Relaxed structures from a DFT study of CCHNC adsorbed on Co/Si-terminated CoSi(100)

They can include metastable forms and reference structures, such as a clean host or a free molecule. Learned potentials proposed many of the starting structures, and made any amorphous part.

A slab (C3Co48HNSi48), relaxed in rev-vdW-DF2 with the first 48 atoms held:
101
Lattice="12.4992 0 0 -3.1248 9.3744 0 0 0 25" pbc="T T F"
Co 0 2.219 6
Co 6.25 2.219 6
Co 3.125 5.344 6
Co 9.374 5.344 6
Co 0 8.469 6
Co 6.25 8.469 6
Si 0.983 0 6.055
Si 7.232 0 6.055
Si 4.107 3.125 6.055
Si 10.357 3.125 6.055
Si 0.983 6.25 6.055
Si 7.232 6.25 6.055
Si 4.687 0.58 6.874
Si 10.937 0.58 6.874
Co 2.468 1.562 6.929
Co 8.718 1.562 6.929
Si 1.562 3.704 6.874
Si 7.812 3.704 6.874
Co -0.657 4.687 6.929
Co 5.593 4.687 6.929
Si -1.562 6.829 6.874
Si 4.687 6.829 6.874
Co 2.468 7.812 6.929
Co 8.718 7.812 6.929
Co 4.687 2.468 8.21
Co 10.937 2.468 8.21
Co 1.562 5.593 8.21
Co 7.812 5.593 8.21
Co -1.562 8.718 8.21
Co 4.687 8.718 8.21
Si 0.58 1.562 8.264
Si 6.829 1.562 8.264
Si 3.704 4.687 8.264
Si 9.954 4.687 8.264
Si 0.58 7.812 8.264
Si 6.829 7.812 8.264
Co 5.344 0 9.139
Co 11.594 0 9.139
Si 3.125 0.983 9.084
Si 9.374 0.983 9.084
Co 2.219 3.125 9.139
Co 8.469 3.125 9.139
Si 0 4.107 9.084
Si 6.25 4.107 9.084
Co -0.906 6.25 9.139
Co 5.344 6.25 9.139
Si 3.125 7.232 9.084
Si 9.374 7.232 9.084
Co 0.019 2.213 10.426
Co 6.262 2.225 10.431
Co 3.132 5.334 10.421
Co 9.371 5.341 10.447
Co 0.012 8.464 10.423
Co 6.252 8.46 10.408
Si 0.987 0.006 10.494
Si 7.229 0.005 10.476
Si 4.108 3.127 10.5
Si 10.363 3.116 10.491
Si 0.985 6.247 10.493
Si 7.229 6.228 10.502
Si 4.689 0.569 11.304
Si 10.96 0.573 11.303
Co 2.485 1.539 11.319
Co 8.734 1.549 11.288
Si 1.571 3.689 11.307
Si 7.815 3.712 11.321
Co -0.633 4.648 11.307
Si -1.539 6.819 11.287
Si 4.672 6.814 11.303
Co 2.482 7.789 11.306
Co 8.739 7.793 11.323
Co 5.615 4.662 11.366
Co 10.993 2.447 12.616
Co 4.716 2.475 12.626
Co 1.617 5.62 12.612
Co -1.523 8.731 12.613
Co 4.721 8.77 12.598
Co 7.854 5.632 12.732
Si 6.81 7.864 12.65
Si 6.873 1.52 12.835
Si 10.023 4.643 12.827
Si 3.732 4.7 12.828
Si 0.604 1.506 12.896
Si 0.614 7.803 12.858
Co 2.208 3.078 13.412
Co 8.494 3.07 13.404
Co -0.889 6.187 13.387
Si 9.521 7.136 13.447
Co 2.205 9.325 13.417
Si 3.203 0.94 13.479
Si 9.43 0.966 13.463
Si 6.31 3.869 13.502
Si 0.107 4.056 13.467
Co 5.356 6.301 13.458
Si 3.219 7.223 13.478
Co 8.409 9.2 13.56
C 6.819 5.397 14.375
C 7.886 8.252 15.005
C 6.512 6.268 15.433
N 7.236 7.442 15.635
H 5.913 5.948 16.288

A slab (C3Co48HNSi48), relaxed in rev-vdW-DF2 with the first 48 atoms held:
101
Lattice="12.4992 0 0 -3.1248 9.3744 0 0 0 25" pbc="T T F"
Co 0 2.219 6
Co 6.25 2.219 6
Co 3.125 5.344 6
Co 9.374 5.344 6
Co 0 8.469 6
Co 6.25 8.469 6
Si 0.983 0 6.055
Si 7.232 0 6.055
Si 4.107 3.125 6.055
Si 10.357 3.125 6.055
Si 0.983 6.25 6.055
Si 7.232 6.25 6.055
Si 4.687 0.58 6.874
Si 10.937 0.58 6.874
Co 2.468 1.562 6.929
Co 8.718 1.562 6.929
Si 1.562 3.704 6.874
Si 7.812 3.704 6.874
Co -0.657 4.687 6.929
Co 5.593 4.687 6.929
Si -1.562 6.829 6.874
Si 4.687 6.829 6.874
Co 2.468 7.812 6.929
Co 8.718 7.812 6.929
Co 4.687 2.468 8.21
Co 10.937 2.468 8.21
Co 1.562 5.593 8.21
Co 7.812 5.593 8.21
Co -1.562 8.718 8.21
Co 4.687 8.718 8.21
Si 0.58 1.562 8.264
Si 6.829 1.562 8.264
Si 3.704 4.687 8.264
Si 9.954 4.687 8.264
Si 0.58 7.812 8.264
Si 6.829 7.812 8.264
Co 5.344 0 9.139
Co 11.594 0 9.139
Si 3.125 0.983 9.084
Si 9.374 0.983 9.084
Co 2.219 3.125 9.139
Co 8.469 3.125 9.139
Si 0 4.107 9.084
Si 6.25 4.107 9.084
Co -0.906 6.25 9.139
Co 5.344 6.25 9.139
Si 3.125 7.232 9.084
Si 9.374 7.232 9.084
Co 0.01 2.214 10.425
Co 6.252 2.223 10.432
Co 3.127 5.344 10.416
Co 9.399 5.342 10.421
Co 0.015 8.463 10.435
Co 6.243 8.457 10.416
Si 0.988 0.01 10.49
Si 4.104 3.135 10.498
Si 10.361 3.12 10.492
Si 7.242 6.236 10.466
Si 0.986 6.254 10.509
Si 4.095 9.36 10.515
Si 4.682 0.59 11.297
Si 10.948 0.567 11.308
Co 2.474 1.542 11.314
Co 8.717 1.528 11.298
Si 1.566 3.687 11.307
Si 7.817 3.692 11.3
Co -0.63 4.654 11.317
Co 5.597 4.691 11.335
Si -1.545 6.817 11.299
Si 4.667 6.824 11.306
Co 8.754 7.807 11.298
Co 2.505 7.791 11.355
Co 10.967 2.443 12.609
Co 4.718 2.521 12.621
Co 1.6 5.597 12.639
Co 7.878 5.604 12.579
Si 6.894 7.75 12.64
Co -1.556 8.743 12.621
Co 4.766 8.703 12.747
Si 6.842 1.587 12.832
Si 10.002 4.649 12.846
Si 0.56 7.837 12.847
Si 0.583 1.509 12.904
Si 3.743 4.682 12.853
Co 5.286 0.011 13.386
Si 9.396 0.983 13.448
Co 2.191 3.079 13.416
Co 8.46 3.087 13.411
Co -0.908 6.189 13.401
Si 3.19 0.975 13.476
Si 0.081 4.043 13.476
Si 6.358 4.088 13.504
Co 5.435 6.202 13.46
Si 9.487 7.137 13.465
Si 2.934 7.194 13.581
Co 8.383 9.187 13.586
C 4.508 7.656 14.384
C 7.439 8.604 14.998
C 5.415 7.273 15.394
N 6.593 7.997 15.624
H 5.103 6.649 16.235

A slab (C3Co48HNSi48), relaxed in rev-vdW-DF2 with the first 48 atoms held:
101
Lattice="12.4992 0 0 -3.1248 9.3744 0 0 0 25" pbc="T T F"
Co 0 2.219 6
Co 6.25 2.219 6
Co 3.125 5.344 6
Co 9.374 5.344 6
Co 0 8.469 6
Co 6.25 8.469 6
Si 0.983 0 6.055
Si 7.232 0 6.055
Si 4.107 3.125 6.055
Si 10.357 3.125 6.055
Si 0.983 6.25 6.055
Si 7.232 6.25 6.055
Si 4.687 0.58 6.874
Si 10.937 0.58 6.874
Co 2.468 1.562 6.929
Co 8.718 1.562 6.929
Si 1.562 3.704 6.874
Si 7.812 3.704 6.874
Co -0.657 4.687 6.929
Co 5.593 4.687 6.929
Si -1.562 6.829 6.874
Si 4.687 6.829 6.874
Co 2.468 7.812 6.929
Co 8.718 7.812 6.929
Co 4.687 2.468 8.21
Co 10.937 2.468 8.21
Co 1.562 5.593 8.21
Co 7.812 5.593 8.21
Co -1.562 8.718 8.21
Co 4.687 8.718 8.21
Si 0.58 1.562 8.264
Si 6.829 1.562 8.264
Si 3.704 4.687 8.264
Si 9.954 4.687 8.264
Si 0.58 7.812 8.264
Si 6.829 7.812 8.264
Co 5.344 0 9.139
Co 11.594 0 9.139
Si 3.125 0.983 9.084
Si 9.374 0.983 9.084
Co 2.219 3.125 9.139
Co 8.469 3.125 9.139
Si 0 4.107 9.084
Si 6.25 4.107 9.084
Co -0.906 6.25 9.139
Co 5.344 6.25 9.139
Si 3.125 7.232 9.084
Si 9.374 7.232 9.084
Co 0.014 2.22 10.433
Co 6.258 2.211 10.424
Co 3.143 5.348 10.416
Co 9.377 5.334 10.42
Co 6.26 8.468 10.427
Si 0.99 0.003 10.514
Si 7.229 -0.001 10.489
Si 4.116 3.132 10.473
Si 10.355 3.114 10.491
Si 0.99 6.243 10.46
Si 7.234 6.253 10.492
Co 0.013 8.463 10.452
Si 4.684 0.574 11.342
Si 10.945 0.568 11.305
Co 8.729 1.532 11.31
Co 2.485 1.552 11.326
Si 1.564 3.708 11.277
Si 7.808 3.69 11.301
Co -0.664 4.675 11.325
Co 5.617 4.675 11.299
Si -1.561 6.81 11.303
Si 4.695 6.829 11.299
Co 2.48 7.79 11.313
Co 8.738 7.789 11.302
Co 4.768 2.55 12.59
Co 10.975 2.472 12.618
Co 1.604 5.623 12.582
Co 7.864 5.618 12.62
Co -1.509 8.677 12.646
Co 4.721 8.739 12.611
Si 6.843 1.523 12.832
Si 9.944 4.619 12.808
Si 3.745 4.725 12.833
Si 0.588 7.7 12.757
Si 6.858 7.816 12.845
Si 0.632 1.546 12.885
Co 8.437 3.055 13.411
Co 2.179 3.21 13.41
Si 0.079 4.007 13.45
Co 5.354 6.214 13.399
Co 8.466 9.325 13.419
Si 9.466 0.934 13.468
Si 3.219 1.301 13.53
Si 6.346 4.087 13.476
Co -0.902 6.044 13.514
Si 3.238 7.179 13.487
Si 9.419 7.193 13.452
Co 2.238 9.287 13.464
C 0.292 8.996 14.185
C -0.591 6.573 15.122
C 0.227 8.64 15.552
N -0.156 7.388 15.944
H 0.42 9.363 16.349

A slab (C3Co48HNSi48), relaxed in rev-vdW-DF2 with the first 48 atoms held:
101
Lattice="12.4992 0 0 -3.1248 9.3744 0 0 0 25" pbc="T T F"
Co 0 2.219 6
Co 6.25 2.219 6
Co 3.125 5.344 6
Co 9.374 5.344 6
Co 0 8.469 6
Co 6.25 8.469 6
Si 0.983 0 6.055
Si 7.232 0 6.055
Si 4.107 3.125 6.055
Si 10.357 3.125 6.055
Si 0.983 6.25 6.055
Si 7.232 6.25 6.055
Si 4.687 0.58 6.874
Si 10.937 0.58 6.874
Co 2.468 1.562 6.929
Co 8.718 1.562 6.929
Si 1.562 3.704 6.874
Si 7.812 3.704 6.874
Co -0.657 4.687 6.929
Co 5.593 4.687 6.929
Si -1.562 6.829 6.874
Si 4.687 6.829 6.874
Co 2.468 7.812 6.929
Co 8.718 7.812 6.929
Co 4.687 2.468 8.21
Co 10.937 2.468 8.21
Co 1.562 5.593 8.21
Co 7.812 5.593 8.21
Co -1.562 8.718 8.21
Co 4.687 8.718 8.21
Si 0.58 1.562 8.264
Si 6.829 1.562 8.264
Si 3.704 4.687 8.264
Si 9.954 4.687 8.264
Si 0.58 7.812 8.264
Si 6.829 7.812 8.264
Co 5.344 0 9.139
Co 11.594 0 9.139
Si 3.125 0.983 9.084
Si 9.374 0.983 9.084
Co 2.219 3.125 9.139
Co 8.469 3.125 9.139
Si 0 4.107 9.084
Si 6.25 4.107 9.084
Co -0.906 6.25 9.139
Co 5.344 6.25 9.139
Si 3.125 7.232 9.084
Si 9.374 7.232 9.084
Co 0.02 2.227 10.418
Co 6.265 2.213 10.423
Co 3.146 5.334 10.414
Co 9.391 5.345 10.43
Co 0.011 8.478 10.424
Co 6.257 8.463 10.425
Si 0.986 0.006 10.485
Si 4.114 3.126 10.49
Si 10.36 3.132 10.492
Si 0.98 6.245 10.485
Si 7.235 6.249 10.498
Si 4.108 9.37 10.496
Si 4.703 0.565 11.3
Si 10.937 0.57 11.297
Co 8.736 1.537 11.308
Co 2.473 1.567 11.348
Si 1.592 3.703 11.301
Si 7.82 3.695 11.301
Co 5.616 4.659 11.309
Si -1.567 6.828 11.319
Si 4.693 6.813 11.302
Co 2.48 7.774 11.307
Co 8.726 7.797 11.313
Co -0.657 4.691 11.357
Co 4.738 2.476 12.599
Co 10.987 2.479 12.596
Co 1.585 5.593 12.582
Co 7.872 5.619 12.618
Co -1.527 8.736 12.599
Co 4.728 8.731 12.613
Si 0.611 1.512 12.825
Si 0.586 7.793 12.798
Si 6.86 1.539 12.851
Si 3.727 4.647 12.852
Si 9.987 4.7 12.855
Si 6.853 7.795 12.851
Co 8.464 3.079 13.396
Si 0.083 3.952 13.446
Co 5.332 6.187 13.402
Co 2.215 9.295 13.403
Co 8.44 9.34 13.421
Si 3.245 0.902 13.484
Si 9.46 0.956 13.472
Si 6.35 4.068 13.468
Si 3.22 7.16 13.457
Si 9.421 7.256 13.521
Co 2.269 2.995 13.556
Co -0.991 6.321 13.62
C -0.432 5.01 14.86
C 1.861 3.454 15.213
N 1.299 4.013 16.14
C 0.209 4.902 16.064
H 0.01 5.484 16.966

A slab (C3Co48HNSi48), relaxed in rev-vdW-DF2 with the first 48 atoms held:
101
Lattice="12.4992 0 0 -3.1248 9.3744 0 0 0 25" pbc="T T F"
Co 0 2.219 6
Co 6.25 2.219 6
Co 3.125 5.344 6
Co 9.374 5.344 6
Co 0 8.469 6
Co 6.25 8.469 6
Si 0.983 0 6.055
Si 7.232 0 6.055
Si 4.107 3.125 6.055
Si 10.357 3.125 6.055
Si 0.983 6.25 6.055
Si 7.232 6.25 6.055
Si 4.687 0.58 6.874
Si 10.937 0.58 6.874
Co 2.468 1.562 6.929
Co 8.718 1.562 6.929
Si 1.562 3.704 6.874
Si 7.812 3.704 6.874
Co -0.657 4.687 6.929
Co 5.593 4.687 6.929
Si -1.562 6.829 6.874
Si 4.687 6.829 6.874
Co 2.468 7.812 6.929
Co 8.718 7.812 6.929
Co 4.687 2.468 8.21
Co 10.937 2.468 8.21
Co 1.562 5.593 8.21
Co 7.812 5.593 8.21
Co -1.562 8.718 8.21
Co 4.687 8.718 8.21
Si 0.58 1.562 8.264
Si 6.829 1.562 8.264
Si 3.704 4.687 8.264
Si 9.954 4.687 8.264
Si 0.58 7.812 8.264
Si 6.829 7.812 8.264
Co 5.344 0 9.139
Co 11.594 0 9.139
Si 3.125 0.983 9.084
Si 9.374 0.983 9.084
Co 2.219 3.125 9.139
Co 8.469 3.125 9.139
Si 0 4.107 9.084
Si 6.25 4.107 9.084
Co -0.906 6.25 9.139
Co 5.344 6.25 9.139
Si 3.125 7.232 9.084
Si 9.374 7.232 9.084
Co 0.021 2.211 10.416
Co 6.257 2.223 10.428
Co 3.137 5.342 10.428
Co 9.413 5.335 10.419
Co 0.003 8.456 10.433
Co 6.254 8.476 10.429
Si 7.227 0.003 10.504
Si 4.105 3.13 10.5
Si 10.377 3.096 10.454
Si 0.987 6.25 10.501
Si 7.241 6.277 10.462
Si -2.142 9.37 10.492
Si 4.69 0.551 11.307
Si 10.916 0.584 11.299
Co 2.481 1.528 11.313
Co 8.71 1.566 11.326
Si 1.579 3.698 11.303
Si 7.822 3.685 11.282
Co -0.602 4.664 11.286
Co 5.594 4.705 11.327
Si -1.576 6.82 11.339
Si 4.702 6.826 11.324
Co 2.481 7.773 11.326
Co 8.72 7.817 11.309
Co 7.878 5.579 12.512
Co 4.719 2.459 12.609
Co 10.975 2.484 12.6
Si 10.042 4.561 12.628
Co 1.615 5.613 12.643
Co -1.529 8.741 12.628
Co 4.719 8.73 12.625
Si 0.608 1.565 12.845
Si 6.845 7.852 12.841
Si 6.885 1.529 12.902
Si 3.745 4.687 12.89
Si 0.57 7.756 12.869
Co 11.504 0.067 13.441
Co 2.223 3.074 13.393
Si 6.279 3.982 13.389
Co 2.204 9.295 13.414
Si 3.209 0.925 13.474
Si 9.404 1.026 13.532
Co 8.415 3.199 13.518
Si 0.099 4.053 13.484
Co -0.986 6.158 13.479
Si 3.238 7.185 13.49
Co 5.478 6.137 13.576
Si 9.369 7.466 13.587
C 9.404 5.675 14.043
C 6.551 5.835 14.991
C 8.731 4.853 15.059
N 7.537 5.421 15.591
H 9.327 4.292 15.788
